Relaxed structures from a DFT study of the (21-32) twin boundary in hcp Re

They can include metastable forms and reference structures, such as a clean host or a free molecule. Learned potentials proposed many of the starting structures, and made any amorphous part.

One form of the boundary (Re60), relaxed in r2SCAN:
60
Lattice="5.2457 0 0 2.345 6.6964 0 0 0 25.5217" pbc="T T T"
Re 3.07 5.613 0.171
Re 5.686 6.177 0.735
Re 5.287 1.433 0.982
Re 2.566 1.947 1.516
Re 4.599 3.983 1.767
Re 1.873 4.515 2.375
Re 3.819 6.466 2.723
Re 4.089 0.311 3.259
Re 5.869 2.203 3.612
Re 3.341 2.866 3.778
Re 5.311 4.828 4.288
Re 2.74 5.419 4.993
Re 2.502 0.699 5.376
Re 1.609 3.112 5.821
Re 4.231 3.112 6.109
Re 5.125 0.699 6.554
Re 5.363 5.419 6.937
Re 2.689 4.828 7.641
Re 5.964 2.866 8.152
Re 3.247 2.203 8.317
Re 1.466 0.311 8.671
Re 6.442 6.466 9.206
Re 4.496 4.515 9.555
Re 1.976 3.983 10.162
Re 5.189 1.947 10.414
Re 2.664 1.433 10.948
Re 3.063 6.177 11.194
Re 5.693 5.613 11.759
Re 3.818 3.648 12.104
Re 1.15 3.048 12.586
Re 4.521 1.083 12.932
Re 1.904 0.519 13.496
Re 2.304 5.264 13.743
Re 5.025 4.75 14.276
Re 2.992 2.714 14.528
Re 5.717 2.182 15.136
Re 3.771 0.231 15.484
Re 3.502 6.386 16.02
Re 1.721 4.494 16.373
Re 4.25 3.83 16.539
Re 2.279 1.869 17.049
Re 4.85 1.277 17.754
Re 5.089 5.998 18.137
Re 5.982 3.584 18.582
Re 3.359 3.584 18.869
Re 2.466 5.998 19.315
Re 2.228 1.277 19.698
Re 4.902 1.869 20.402
Re 1.627 3.83 20.913
Re 4.344 4.494 21.078
Re 6.125 6.386 21.431
Re 1.148 0.231 21.967
Re 3.094 2.182 22.316
Re 5.615 2.714 22.923
Re 2.402 4.75 23.175
Re 4.926 5.264 23.709
Re 4.527 0.519 23.955
Re 1.898 1.083 24.519
Re 3.773 3.048 24.865
Re 6.44 3.648 25.347

One form of the boundary (Re58), relaxed in r2SCAN:
{"group": "P2_1", "cell": {"a": 5.246, "b": 24.651, "c": 7.095, "beta": 109.3}, "sites": [["Re", "2a", 0.0034, 0.792, 0.6579], ["Re", "2a", 0.0082, 0.6169, 0.6009], ["Re", "2a", 0.0111, 0.9677, 0.5942], ["Re", "2a", 0.0798, 0.57, 0.2694], ["Re", "2a", 0.0829, 0.0145, 0.2631], ["Re", "2a", 0.0995, 0.7155, 0.4575], ["Re", "2a", 0.1055, 0.8676, 0.4522], ["Re", "2a", 0.1551, 0.3808, 0.2383], ["Re", "2a", 0.157, 0.2041, 0.2305], ["Re", "2a", 0.1683, 0.6738, 0.1378], ["Re", "2a", 0.1735, 0.9108, 0.133], ["Re", "2a", 0.229, 0.4797, 0.1084], ["Re", "2a", 0.2312, 0.342, 0.9203], ["Re", "2a", 0.2313, 0.1049, 0.1022], ["Re", "2a", 0.2331, 0.2443, 0.9116], ["Re", "2a", 0.2429, 0.7921, 0.0451], ["Re", "2a", 0.3056, 0.4378, 0.7798], ["Re", "2a", 0.3101, 0.1469, 0.7747], ["Re", "2a", 0.3117, 0.5819, 0.9754], ["Re", "2a", 0.3143, 0.0027, 0.9696], ["Re", "2a", 0.3711, 0.8955, 0.8421], ["Re", "2a", 0.3717, 0.6895, 0.8488], ["Re", "2a", 0.3808, 0.5364, 0.6469], ["Re", "2a", 0.3828, 0.0481, 0.641], ["Re", "2a", 0.4397, 0.3441, 0.6219], ["Re", "2a", 0.4464, 0.2395, 0.6163], ["Re", "2a", 0.4651, 0.638, 0.522], ["Re", "2a", 0.4663, 0.9462, 0.5154], ["Re", "2a", 0.4962, 0.2923, 0.2883]]}

One form of the boundary (Re60), relaxed in r2SCAN:
60
Lattice="5.2457 0 0 2.345 6.6964 0 0 0 25.5047" pbc="T T T"
Re 5.735 6.054 0.127
Re 3.09 6.622 0.72
Re 2.635 1.869 1.001
Re 5.3 2.466 1.536
Re 1.93 4.42 1.826
Re 4.551 4.996 2.399
Re 4.128 0.251 2.679
Re 1.427 0.807 3.262
Re 3.422 2.762 3.428
Re 6.051 3.327 4.038
Re 2.647 5.319 4.337
Re 5.293 5.891 4.878
Re 4.71 1.023 5.444
Re 2.122 1.758 5.701
Re 4.207 3.64 5.741
Re 1.792 4.259 6.671
Re 3.473 6.329 6.848
Re 3.397 2.178 7.922
Re 4.886 4.478 7.94
Re 0.762 1.958 8.149
Re 6.496 6.54 8.563
Re 3.786 6.187 9.449
Re 1.964 4.073 9.517
Re 4.53 3.474 10.206
Re 2.591 1.577 10.368
Re 5.153 0.955 10.909
Re 5.71 5.712 11.226
Re 3.04 5.113 11.806
Re 1.155 3.172 12.06
Re 3.785 2.603 12.654
Re 1.855 0.642 12.879
Re 4.5 0.074 13.472
Re 4.956 4.827 13.754
Re 2.291 4.23 14.289
Re 5.661 2.277 14.578
Re 3.04 1.701 15.152
Re 3.463 6.445 15.432
Re 6.163 5.889 16.014
Re 4.169 3.934 16.18
Re 1.54 3.37 16.79
Re 4.944 1.378 17.089
Re 2.298 0.806 17.63
Re 2.881 5.673 18.196
Re 3.383 3.056 18.493
Re 5.468 4.939 18.453
Re 5.798 2.438 19.423
Re 4.118 0.367 19.601
Re 2.704 2.218 20.692
Re 4.194 4.519 20.674
Re 6.829 4.738 20.901
Re 1.095 0.157 21.315
Re 3.805 0.509 22.201
Re 5.627 2.623 22.269
Re 3.06 3.222 22.958
Re 5 5.119 23.121
Re 2.438 5.742 23.661
Re 1.88 0.985 23.979
Re 4.551 1.583 24.559
Re 6.436 3.525 24.812
Re 3.805 4.094 25.406

The cleaved cell (Re60), relaxed in r2SCAN:
60
Lattice="5.2457 0 0 2.345 6.6964 0 0 0 38.5217" pbc="T T F"
Re 2.485 4.931 7.147
Re 6.135 2.698 7.289
Re 3.496 2.369 7.765
Re 1.49 0.362 7.971
Re 6.386 6.471 8.51
Re 4.481 4.53 8.816
Re 1.88 3.882 9.406
Re 5.259 1.964 9.683
Re 2.664 1.422 10.234
Re 3.067 6.15 10.481
Re 5.756 5.591 11.06
Re 3.815 3.632 11.349
Re 1.177 3.034 11.903
Re 4.522 1.087 12.2
Re 1.885 0.482 12.743
Re 2.315 5.248 13.03
Re 4.997 4.704 13.548
Re 2.999 2.686 13.811
Re 5.724 2.15 14.424
Re 3.761 0.193 14.752
Re 3.503 6.351 15.299
Re 1.713 4.456 15.641
Re 4.244 3.796 15.825
Re 2.287 1.836 16.335
Re 4.846 1.232 17.031
Re 5.095 5.954 17.418
Re 6.002 3.54 17.863
Re 3.382 3.544 18.158
Re 2.473 5.956 18.594
Re 2.236 1.231 18.984
Re 4.916 1.829 19.682
Re 1.634 3.793 20.191
Re 4.349 4.452 20.374
Re 6.126 6.345 20.713
Re 1.149 0.187 21.253
Re 3.097 2.141 21.598
Re 5.625 2.677 22.208
Re 2.388 4.702 22.466
Re 4.942 5.238 22.988
Re 4.53 0.486 23.252
Re 1.917 1.072 23.812
Re 3.79 3.021 24.135
Re 6.424 3.606 24.657
Re 3.08 5.572 24.951
Re 5.677 6.126 25.517
Re 5.258 1.381 25.792
Re 2.601 1.958 26.358
Re 4.558 3.917 26.6
Re 1.927 4.503 27.179
Re 3.841 6.448 27.464
Re 4.085 0.335 28.03
Re 5.996 2.288 28.301
Re 3.371 2.853 28.838
Re 5.243 4.763 29.102
Re 2.593 5.41 29.726
Re 2.151 0.655 30.005
Re 4.834 1.234 30.552
Re 1.605 3.242 30.755
Re 4.259 3.578 31.232
Re 5.818 5.807 31.375

The cleaved cell (Re60), relaxed in r2SCAN:
60
Lattice="5.2457 0 0 2.345 6.6964 0 0 0 38.5217" pbc="T T F"
Re 5.748 5.866 6.979
Re 3.148 5.749 7.316
Re 1.489 3.642 7.675
Re 4.089 3.298 8.081
Re 2.328 1.304 8.334
Re 4.838 0.612 8.869
Re 5.222 5.411 9.324
Re 2.582 4.761 9.762
Re 5.957 2.817 10.051
Re 3.321 2.272 10.576
Re 1.459 0.33 10.91
Re 6.435 6.439 11.454
Re 4.516 4.476 11.78
Re 1.888 3.901 12.288
Re 5.215 1.962 12.567
Re 2.605 1.381 13.121
Re 3.046 6.131 13.418
Re 5.676 5.565 13.958
Re 3.772 3.61 14.26
Re 1.127 3.016 14.78
Re 4.516 1.075 15.106
Re 1.872 0.483 15.664
Re 2.316 5.243 15.943
Re 4.985 4.701 16.447
Re 2.988 2.681 16.71
Re 5.7 2.136 17.324
Re 3.749 0.185 17.667
Re 3.477 6.341 18.216
Re 1.699 4.444 18.538
Re 4.233 3.79 18.723
Re 2.279 1.83 19.237
Re 4.835 1.233 19.933
Re 5.09 5.942 20.322
Re 6.003 3.531 20.763
Re 3.381 3.539 21.06
Re 2.476 5.949 21.489
Re 2.243 1.222 21.885
Re 4.919 1.818 22.582
Re 1.63 3.777 23.095
Re 4.343 4.432 23.284
Re 6.139 6.328 23.616
Re 1.16 0.166 24.14
Re 3.097 2.119 24.499
Re 5.63 2.663 25.109
Re 2.369 4.668 25.391
Re 4.948 5.226 25.878
Re 4.532 0.456 26.154
Re 1.935 1.044 26.677
Re 3.825 3.016 27.036
Re 6.47 3.629 27.573
Re 3.107 5.558 27.884
Re 5.705 6.097 28.382
Re 5.273 1.37 28.685
Re 2.63 1.929 29.188
Re 4.427 3.872 29.65
Re 1.849 4.506 30.127
Re 4.005 6.445 30.355
Re 4.339 0.306 30.769
Re 5.917 2.364 31.107
Re 3.306 2.442 31.542
